Relaxed surfaces of Al9Fe6Ge (P4mm)

Miller indices refer to the conventional cell with roughly a = 4.2 Å, c = 11.2 Å. A slab's termination, or an adsorbate's site, needn't be the most stable one. Unless it was free, the lattice is the bulk crystal's, which may come from another functional.

A (001) slab (Al9Fe6Ge), relaxed in r2SCAN with the first 5 atoms held:
16
Lattice="4.226 0 0 0 4.2258 0 0 0 23.7639" pbc="T T F"
Al 0 0 9.753
Al 2.113 0 11.39
Al 0 2.113 11.39
Fe 0 0 12.602
Fe 2.113 2.113 12.609
Ge 0 0 6.96
Al 2.113 2.113 7.176
Fe 2.113 0 8.418
Fe 0 2.113 8.416
Al 2.113 2.113 9.772
Al 2.113 0 14.036
Al 0 2.113 14.036
Fe 0 0 15.528
Fe 2.113 2.113 15.529
Al 2.113 0 16.721
Al 0 2.113 16.72
